Relaxed structures from a DFT study of SiH2(NEt2)2 adsorbed on β-Si3N4(0001) with 6.0 F and 6.0 NH per nm²

They can include metastable forms and reference structures, such as a clean host or a free molecule. Learned potentials proposed many of the starting structures, and made any amorphous part.

A slab (C8F9H49N62Si46), relaxed in r2SCAN+rVV10 with the first 60 atoms held:
174
Lattice="13.1581 0 0 -6.5791 11.3953 0 0 0 32" pbc="T T F"
H 10.907 0.976 5
H 6.859 1.361 5
H 1.971 1.461 5
H 4.328 4.775 5
H 0.28 5.159 5
H 8.55 5.26 5
H -2.251 8.573 5
H 6.859 8.957 5
H 1.971 9.058 5
H 4.546 1.866 5.36
H -0.657 2.727 5.36
H 9.268 3.005 5.359
H -2.033 5.664 5.36
H 5.922 6.525 5.36
H 2.689 6.803 5.359
H 4.546 9.463 5.36
H -0.657 10.323 5.36
H -3.89 10.602 5.359
N 8.772 0 6.197
Si 10.487 0.212 6.197
Si 7.731 1.379 6.197
Si 1.52 2.207 6.197
N -0.203 2.392 6.197
N 4.609 2.426 6.197
N 8.752 2.779 6.197
N 2.193 3.798 6.197
Si 3.908 4.011 6.197
Si 1.152 5.177 6.197
Si 8.099 6.006 6.197
N -1.97 6.225 6.197
N 6.376 6.191 6.197
N 2.173 6.577 6.197
N -4.386 7.597 6.197
Si -2.672 7.809 6.197
Si 7.731 8.975 6.197
Si 1.52 9.804 6.197
N -0.203 9.989 6.197
N 4.609 10.023 6.197
N -4.406 10.375 6.197
N 4.386 0 7.649
N 10.985 1.02 7.649
N 1.97 1.372 7.649
N 6.782 1.406 7.649
Si 5.059 1.591 7.649
Si -1.152 2.42 7.649
Si 9.251 3.586 7.649
N -2.193 3.799 7.649
N 4.406 4.818 7.649
N 0.203 5.205 7.649
N 8.549 5.171 7.649
Si -1.52 5.389 7.649
Si 5.427 6.218 7.649
Si 2.672 7.384 7.649
N 4.386 7.597 7.649
N -2.173 8.617 7.649
N 1.97 8.969 7.649
N 6.782 9.003 7.649
Si 5.059 9.188 7.649
Si -1.152 10.017 7.649
Si -3.908 11.183 7.649
N 8.773 0 9.104
Si 10.49 0.202 9.093
Si 7.74 1.385 9.092
Si 1.509 2.211 9.092
N -0.219 2.387 9.104
N 4.621 2.416 9.103
N 8.756 2.795 9.105
N 2.192 3.799 9.103
Si 3.909 4 9.092
Si 1.16 5.185 9.092
Si 8.088 6.01 9.092
N -1.959 6.214 9.105
N 6.36 6.185 9.103
N 2.176 6.593 9.107
N -4.387 7.598 9.105
Si -2.671 7.799 9.092
Si 7.737 8.983 9.094
Si 1.511 9.807 9.091
N -0.218 9.983 9.104
N 4.622 10.012 9.105
N -4.404 10.391 9.104
N 10.952 1.026 10.538
N 1.997 1.399 10.535
N 6.794 1.373 10.536
N 4.371 4.825 10.536
N 0.214 5.17 10.534
N 8.571 5.198 10.538
N -2.21 8.625 10.536
N 1.994 8.995 10.535
N 6.792 8.972 10.539
Si 5.078 1.586 10.567
Si -1.162 2.406 10.571
Si 9.243 3.605 10.572
Si -1.502 5.389 10.572
Si 5.415 6.205 10.569
Si 2.663 7.399 10.578
Si 5.074 9.185 10.573
Si -1.162 10.001 10.569
Si -3.912 11.2 10.568
N -2.193 3.8 10.676
N 4.384 7.596 10.669
N -2.191 11.394 10.668
N -0.139 2.349 11.945
N 4.61 2.493 11.941
N 8.685 2.749 11.947
N 6.433 6.155 11.944
N -1.966 6.303 11.947
N -0.141 9.948 11.945
N 4.606 10.092 11.95
N -4.464 10.344 11.942
Si 10.467 0.228 11.984
Si 7.727 1.355 11.981
Si 1.547 2.217 11.98
Si 3.888 4.022 11.978
Si 1.148 5.147 11.979
Si 8.119 6.02 11.981
N 2.103 6.544 11.957
Si -2.698 7.83 11.981
Si 7.727 8.955 11.983
Si 1.547 9.822 11.974
N 8.772 0.006 12.131
N 2.195 3.797 12.134
N 8.768 7.6 12.136
H 4.641 1.972 12.809
H -0.605 2.593 12.81
H 9.134 3.026 12.811
H -1.945 5.778 12.812
H 5.958 6.446 12.793
H 2.551 6.817 12.828
H 4.599 9.551 12.808
H -0.606 10.192 12.81
H -4.029 10.632 12.81
F 0.168 5.094 13.238
F 2.053 9.009 13.246
F 10.923 1.076 13.255
F 6.768 1.33 13.256
F 2.046 1.4 13.257
F 4.359 4.841 13.259
F 8.628 5.202 13.254
F -2.242 8.676 13.254
F 6.784 8.953 13.267
H 4.539 7.446 13.922
H 0.278 7.61 14.298
H 6.702 6.746 14.721
H 1.649 5.281 15.221
Si 4.112 7.761 15.321
H 5.753 4.537 15.354
C 0.146 7.559 15.379
H 3.923 9.236 15.428
H 3.368 5.19 15.544
H 7.503 4.537 15.603
H -0.198 6.553 15.629
N 2.584 7.101 15.726
H -0.646 8.256 15.662
C 6.584 6.49 15.776
C 6.562 4.974 15.941
C 2.44 5.656 15.883
H 1.688 8.957 15.901
C 1.435 7.915 16.108
H 7.471 6.904 16.27
N 5.388 7.15 16.282
H 6.415 4.693 16.986
H 1.261 7.847 17.192
C 2.154 5.208 17.311
H 2.097 4.118 17.358
H 1.205 5.602 17.677
C 5.348 7.363 17.724
H 5.926 9.447 17.724
H 7.281 8.338 17.95
H 2.944 5.539 17.988
H 4.31 7.564 18.01
H 5.627 6.438 18.245
C 6.232 8.513 18.197
H 6.162 8.634 19.28

A slab (C8F9H49N62Si46), relaxed in r2SCAN+rVV10 with the first 60 atoms held:
174
Lattice="13.1581 0 0 -6.5791 11.3953 0 0 0 32" pbc="T T F"
H 10.907 0.976 5
H 6.859 1.361 5
H 1.971 1.461 5
H 4.328 4.775 5
H 0.28 5.159 5
H 8.55 5.26 5
H -2.251 8.573 5
H 6.859 8.957 5
H 1.971 9.058 5
H 4.546 1.866 5.36
H -0.657 2.727 5.36
H 9.268 3.005 5.359
H -2.033 5.664 5.36
H 5.922 6.525 5.36
H 2.689 6.803 5.359
H 4.546 9.463 5.36
H -0.657 10.323 5.36
H -3.89 10.602 5.359
N 8.772 0 6.197
Si 10.487 0.212 6.197
Si 7.731 1.379 6.197
Si 1.52 2.207 6.197
N -0.203 2.392 6.197
N 4.609 2.426 6.197
N 8.752 2.779 6.197
N 2.193 3.798 6.197
Si 3.908 4.011 6.197
Si 1.152 5.177 6.197
Si 8.099 6.006 6.197
N -1.97 6.225 6.197
N 6.376 6.191 6.197
N 2.173 6.577 6.197
N -4.386 7.597 6.197
Si -2.672 7.809 6.197
Si 7.731 8.975 6.197
Si 1.52 9.804 6.197
N -0.203 9.989 6.197
N 4.609 10.023 6.197
N -4.406 10.375 6.197
N 4.386 0 7.649
N 10.985 1.02 7.649
N 1.97 1.372 7.649
N 6.782 1.406 7.649
Si 5.059 1.591 7.649
Si -1.152 2.42 7.649
Si 9.251 3.586 7.649
N -2.193 3.799 7.649
N 4.406 4.818 7.649
N 0.203 5.205 7.649
N 8.549 5.171 7.649
Si -1.52 5.389 7.649
Si 5.427 6.218 7.649
Si 2.672 7.384 7.649
N 4.386 7.597 7.649
N -2.173 8.617 7.649
N 1.97 8.969 7.649
N 6.782 9.003 7.649
Si 5.059 9.188 7.649
Si -1.152 10.017 7.649
Si -3.908 11.183 7.649
N 8.772 -0.001 9.104
Si 10.488 0.201 9.092
Si 7.738 1.384 9.091
Si 1.51 2.211 9.092
N -0.218 2.386 9.103
N 4.622 2.415 9.107
N 8.754 2.794 9.103
N 2.194 3.798 9.104
Si 3.91 3.999 9.093
Si 1.16 5.183 9.092
Si 8.089 6.01 9.092
N -1.958 6.214 9.103
N 6.36 6.185 9.105
N 2.177 6.592 9.104
N -4.385 7.597 9.105
Si -2.668 7.8 9.094
Si 7.74 8.983 9.092
Si 1.509 9.807 9.093
N -0.219 9.983 9.104
N 4.622 10.012 9.105
N -4.403 10.391 9.103
N 10.95 1.026 10.536
N 1.993 1.398 10.537
N 6.793 1.372 10.534
N 4.371 4.824 10.538
N 0.214 5.167 10.535
N 8.574 5.197 10.536
N -2.205 8.623 10.539
N 1.993 8.994 10.538
N 6.796 8.969 10.538
Si 5.076 1.59 10.577
Si -1.165 2.405 10.566
Si 9.242 3.602 10.568
Si -1.503 5.383 10.566
Si 5.417 6.202 10.573
Si 2.665 7.4 10.571
Si 5.079 9.184 10.572
Si -1.161 10.004 10.573
Si -3.913 11.199 10.569
N 4.386 0.001 10.668
N 10.963 3.796 10.666
N 4.387 7.595 10.676
N -0.147 2.358 11.941
N 8.687 2.744 11.944
N 6.441 6.147 11.948
N -1.969 6.287 11.941
N 2.106 6.541 11.945
N -0.142 9.957 11.948
N 4.618 10.095 11.947
N -4.465 10.341 11.945
Si 10.468 0.227 11.981
Si 7.733 1.346 11.973
Si 1.538 2.217 11.979
N 4.615 2.499 11.957
Si 3.884 4.025 11.982
Si 1.147 5.147 11.98
Si 8.129 6.017 11.982
Si -2.686 7.819 11.982
Si 7.733 8.95 11.981
Si 1.543 9.813 11.984
N 2.191 3.795 12.135
N -4.381 7.597 12.137
N 2.198 11.392 12.131
H 4.634 1.976 12.829
H -0.615 2.591 12.808
H 9.128 3.026 12.81
H -1.933 5.768 12.809
H 5.975 6.389 12.814
H 2.547 6.824 12.811
H 4.635 9.569 12.811
H -0.606 10.231 12.808
H -3.975 10.607 12.794
F 6.777 1.32 13.244
F 4.331 4.888 13.249
F 10.927 1.069 13.256
F 2.006 1.397 13.261
F 0.189 5.124 13.256
F 8.63 5.198 13.256
F -2.209 8.63 13.266
F 6.77 8.918 13.254
F 2.05 8.994 13.255
H -2.409 11.285 13.893
H 6.438 3.53 14.369
H -4.026 9.662 14.705
Si 4.72 0.049 15.274
H 3.746 3.427 15.345
H -0.47 10.905 15.298
H 1.147 0.179 15.421
H 2.836 1.943 15.522
C 6.457 3.625 15.455
N 4.885 1.694 15.72
H 5.741 4.399 15.738
H 6.858 10.063 15.709
H 7.449 3.973 15.753
C -4.143 9.872 15.77
H 6.942 1.58 15.891
C 3.684 2.499 15.928
C -5.431 10.653 16.006
C 6.151 2.294 16.129
H -4.212 8.888 16.248
N -2.95 10.558 16.247
H -5.544 10.918 17.059
H 6.176 2.433 17.22
C 3.402 2.832 17.389
H 2.475 3.403 17.474
H -1.097 8.92 17.493
H -2.701 8.228 17.746
C -2.662 10.402 17.669
H 4.201 3.433 17.828
H 3.298 1.919 17.978
C -2.043 9.054 18.021
H -1.978 11.203 17.97
H -3.578 10.557 18.252
H -1.854 8.987 19.094

A slab (C8F9H49N62Si46), relaxed in r2SCAN+rVV10 with the first 60 atoms held:
174
Lattice="13.1581 0 0 -6.5791 11.3953 0 0 0 32" pbc="T T F"
H 10.907 0.976 5
H 6.859 1.361 5
H 1.971 1.461 5
H 4.328 4.775 5
H 0.28 5.159 5
H 8.55 5.26 5
H -2.251 8.573 5
H 6.859 8.957 5
H 1.971 9.058 5
H 4.546 1.866 5.36
H -0.657 2.727 5.36
H 9.268 3.005 5.359
H -2.033 5.664 5.36
H 5.922 6.525 5.36
H 2.689 6.803 5.359
H 4.546 9.463 5.36
H -0.657 10.323 5.36
H -3.89 10.602 5.359
N 8.772 0 6.197
Si 10.487 0.212 6.197
Si 7.731 1.379 6.197
Si 1.52 2.207 6.197
N -0.203 2.392 6.197
N 4.609 2.426 6.197
N 8.752 2.779 6.197
N 2.193 3.798 6.197
Si 3.908 4.011 6.197
Si 1.152 5.177 6.197
Si 8.099 6.006 6.197
N -1.97 6.225 6.197
N 6.376 6.191 6.197
N 2.173 6.577 6.197
N -4.386 7.597 6.197
Si -2.672 7.809 6.197
Si 7.731 8.975 6.197
Si 1.52 9.804 6.197
N -0.203 9.989 6.197
N 4.609 10.023 6.197
N -4.406 10.375 6.197
N 4.386 0 7.649
N 10.985 1.02 7.649
N 1.97 1.372 7.649
N 6.782 1.406 7.649
Si 5.059 1.591 7.649
Si -1.152 2.42 7.649
Si 9.251 3.586 7.649
N -2.193 3.799 7.649
N 4.406 4.818 7.649
N 0.203 5.205 7.649
N 8.549 5.171 7.649
Si -1.52 5.389 7.649
Si 5.427 6.218 7.649
Si 2.672 7.384 7.649
N 4.386 7.597 7.649
N -2.173 8.617 7.649
N 1.97 8.969 7.649
N 6.782 9.003 7.649
Si 5.059 9.188 7.649
Si -1.152 10.017 7.649
Si -3.908 11.183 7.649
N 8.772 -0.001 9.104
Si 10.488 0.201 9.092
Si 7.739 1.385 9.09
Si 1.509 2.21 9.092
N -0.219 2.388 9.103
N 4.621 2.416 9.104
N 8.754 2.794 9.103
N 2.193 3.798 9.105
Si 3.91 3.999 9.094
Si 1.16 5.184 9.093
Si 8.089 6.01 9.093
N -1.958 6.215 9.104
N 6.36 6.185 9.106
N 2.178 6.592 9.105
N -4.386 7.598 9.106
Si -2.669 7.8 9.093
Si 7.739 8.984 9.093
Si 1.509 9.807 9.093
N -0.218 9.982 9.104
N 4.622 10.012 9.105
N -4.404 10.392 9.101
N 10.949 1.028 10.536
N 1.988 1.395 10.537
N 6.792 1.374 10.532
N 4.374 4.821 10.541
N 0.214 5.17 10.537
N 8.572 5.199 10.538
N -2.204 8.622 10.538
N 1.993 8.994 10.538
N 6.797 8.975 10.541
Si 5.075 1.588 10.572
Si -1.167 2.408 10.566
Si 9.242 3.604 10.569
Si -1.502 5.386 10.569
Si 5.417 6.202 10.574
Si 2.665 7.4 10.572
Si 5.079 9.185 10.573
Si -1.161 10.003 10.572
Si -3.912 11.198 10.567
N 4.386 0 10.665
N 10.962 3.8 10.667
N 4.388 7.596 10.675
N -0.151 2.362 11.94
N 8.688 2.745 11.943
N 6.439 6.151 11.949
N -1.968 6.293 11.945
N 2.109 6.54 11.945
N -0.142 9.956 11.946
N 4.614 10.097 11.947
N -4.45 10.334 11.943
Si 10.465 0.229 11.981
Si 7.73 1.349 11.972
Si 1.534 2.217 11.978
N 4.604 2.49 11.952
Si 3.883 4.02 11.985
Si 1.147 5.147 11.982
Si 8.127 6.017 11.984
Si -2.689 7.823 11.983
Si 7.735 8.951 11.985
Si 1.543 9.814 11.983
N 8.774 -0.001 12.133
N 2.19 3.794 12.137
N -4.382 7.596 12.141
H 4.562 1.933 12.801
H -0.616 2.596 12.808
H 9.124 3.029 12.811
H -1.939 5.77 12.811
H 5.973 6.393 12.814
H 2.548 6.825 12.812
H 4.629 9.57 12.811
H -0.599 10.232 12.809
H -3.919 10.559 12.778
F 6.77 1.33 13.241
F 10.924 1.071 13.257
F 1.997 1.392 13.259
F 4.342 4.872 13.255
F 0.189 5.128 13.257
F 8.625 5.196 13.258
F -2.221 8.654 13.26
F 6.771 8.929 13.257
F 2.05 8.995 13.254
H 4.255 0.198 13.961
H 6.329 3.316 14.631
H -4.361 10.73 14.734
H -0.395 10.639 15.043
H -4.173 9.015 15.088
Si -1.699 11.321 15.297
H 2.724 2.175 15.455
C -4.161 10.018 15.539
H 3.795 3.572 15.573
H 7.279 1.252 15.746
C 6.666 3.313 15.669
H 7.696 3.68 15.696
H 6.909 9.968 16.048
N -2.85 10.337 16.086
N 5.265 1.305 16.235
C 3.264 2.816 16.154
H 6.052 4.023 16.228
H -1.592 7.896 16.155
C 6.588 1.914 16.273
C -5.293 10.126 16.551
H -3.249 7.632 16.705
H 2.525 3.32 16.784
C 4.225 1.989 17.002
C -2.289 8.075 16.977
H -5.304 11.114 17.016
C -2.422 9.569 17.249
H 6.931 1.96 17.317
H -5.209 9.377 17.341
H 3.649 1.244 17.563
H -1.454 9.968 17.573
H 4.719 2.626 17.744
H -1.925 7.555 17.865
H -3.108 9.734 18.089

A slab (C8F9H49N62Si46), relaxed in r2SCAN+rVV10 with the first 60 atoms held:
174
Lattice="13.1581 0 0 -6.5791 11.3953 0 0 0 32" pbc="T T F"
H 10.907 0.976 5
H 6.859 1.361 5
H 1.971 1.461 5
H 4.328 4.775 5
H 0.28 5.159 5
H 8.55 5.26 5
H -2.251 8.573 5
H 6.859 8.957 5
H 1.971 9.058 5
H 4.546 1.866 5.36
H -0.657 2.727 5.36
H 9.268 3.005 5.359
H -2.033 5.664 5.36
H 5.922 6.525 5.36
H 2.689 6.803 5.359
H 4.546 9.463 5.36
H -0.657 10.323 5.36
H -3.89 10.602 5.359
N 8.772 0 6.197
Si 10.487 0.212 6.197
Si 7.731 1.379 6.197
Si 1.52 2.207 6.197
N -0.203 2.392 6.197
N 4.609 2.426 6.197
N 8.752 2.779 6.197
N 2.193 3.798 6.197
Si 3.908 4.011 6.197
Si 1.152 5.177 6.197
Si 8.099 6.006 6.197
N -1.97 6.225 6.197
N 6.376 6.191 6.197
N 2.173 6.577 6.197
N -4.386 7.597 6.197
Si -2.672 7.809 6.197
Si 7.731 8.975 6.197
Si 1.52 9.804 6.197
N -0.203 9.989 6.197
N 4.609 10.023 6.197
N -4.406 10.375 6.197
N 4.386 0 7.649
N 10.985 1.02 7.649
N 1.97 1.372 7.649
N 6.782 1.406 7.649
Si 5.059 1.591 7.649
Si -1.152 2.42 7.649
Si 9.251 3.586 7.649
N -2.193 3.799 7.649
N 4.406 4.818 7.649
N 0.203 5.205 7.649
N 8.549 5.171 7.649
Si -1.52 5.389 7.649
Si 5.427 6.218 7.649
Si 2.672 7.384 7.649
N 4.386 7.597 7.649
N -2.173 8.617 7.649
N 1.97 8.969 7.649
N 6.782 9.003 7.649
Si 5.059 9.188 7.649
Si -1.152 10.017 7.649
Si -3.908 11.183 7.649
N 8.773 0 9.104
Si 10.49 0.201 9.094
Si 7.74 1.385 9.092
Si 1.509 2.212 9.092
N -0.219 2.387 9.105
N 4.622 2.417 9.103
N 8.757 2.794 9.105
N 2.193 3.799 9.104
Si 3.91 4.001 9.093
Si 1.16 5.185 9.093
Si 8.088 6.009 9.093
N -1.959 6.213 9.105
N 6.36 6.185 9.101
N 2.177 6.592 9.104
N -4.387 7.597 9.106
Si -2.67 7.798 9.092
Si 7.738 8.983 9.093
Si 1.51 9.807 9.092
N -0.218 9.984 9.103
N 4.623 10.012 9.106
N -4.403 10.391 9.103
N 10.954 1.023 10.54
N 1.994 1.4 10.536
N 6.794 1.373 10.536
N 4.375 4.825 10.538
N 0.216 5.172 10.539
N 8.567 5.195 10.539
N -2.208 8.625 10.536
N 1.991 8.993 10.535
N 6.795 8.976 10.539
Si 5.078 1.589 10.568
Si -1.162 2.404 10.572
Si 9.243 3.602 10.572
Si -1.5 5.387 10.572
Si 5.417 6.206 10.567
Si 2.666 7.399 10.572
Si 5.076 9.186 10.576
Si -1.165 10.004 10.566
Si -3.912 11.203 10.566
N 4.387 0.002 10.665
N -2.193 3.798 10.675
N 4.387 7.598 10.666
N -0.14 2.353 11.947
N 4.612 2.495 11.944
N 8.688 2.742 11.946
N 6.436 6.171 11.942
N -1.966 6.298 11.946
N 2.117 6.541 11.948
N -0.146 9.957 11.941
N -4.458 10.344 11.941
Si 10.466 0.222 11.985
Si 7.728 1.349 11.98
Si 1.548 2.219 11.981
Si 3.89 4.026 11.984
Si 1.153 5.151 11.984
Si 8.12 6.021 11.981
Si -2.691 7.827 11.982
Si 7.737 8.955 11.978
Si 1.539 9.813 11.976
N 4.606 10.087 11.956
N 2.196 3.799 12.134
N -4.383 7.599 12.136
N 2.192 11.392 12.13
H 4.644 1.974 12.81
H -0.604 2.602 12.811
H 9.135 3.021 12.811
H -1.934 5.776 12.813
H 5.971 6.518 12.776
H 2.581 6.807 12.81
H 4.572 9.543 12.814
H -0.612 10.189 12.809
H -4.017 10.629 12.807
F 10.918 1.074 13.257
F 6.773 1.327 13.258
F 2.045 1.398 13.256
F 4.354 4.849 13.266
F 0.19 5.124 13.255
F 8.622 5.198 13.253
F -2.23 8.666 13.258
F 2.013 8.992 13.255
F 6.797 8.951 13.264
H 4.655 7.553 13.926
H 6.333 5.929 14.697
H 2.253 11.207 14.807
H 2.717 7.096 15.321
Si 4.103 7.646 15.312
H 5.936 9.608 15.426
H 7.632 7.877 15.544
H 4.977 11.066 15.483
H 8.567 6.387 15.737
C 6.418 6.101 15.772
N 3.925 9.274 15.811
C 2.317 11.188 15.895
C 5.123 10.095 15.97
C 7.672 6.919 16.066
H 1.892 9.1 16.142
H 9.623 0.547 16.204
H 6.517 5.101 16.212
H 7.927 0.085 16.304
N 5.194 6.723 16.252
C 2.693 9.799 16.392
H 7.771 7.12 17.135
H 3.34 5.007 17.376
C 5.55 10.303 17.418
H 2.757 9.82 17.491
H 6.462 10.902 17.462
H 4.948 4.323 17.621
C 4.882 6.495 17.658
C 4.273 5.123 17.929
H 5.744 9.344 17.902
H 4.184 7.274 17.989
H 4.784 10.827 17.993
H 5.786 6.631 18.265
H 4.065 4.994 18.993
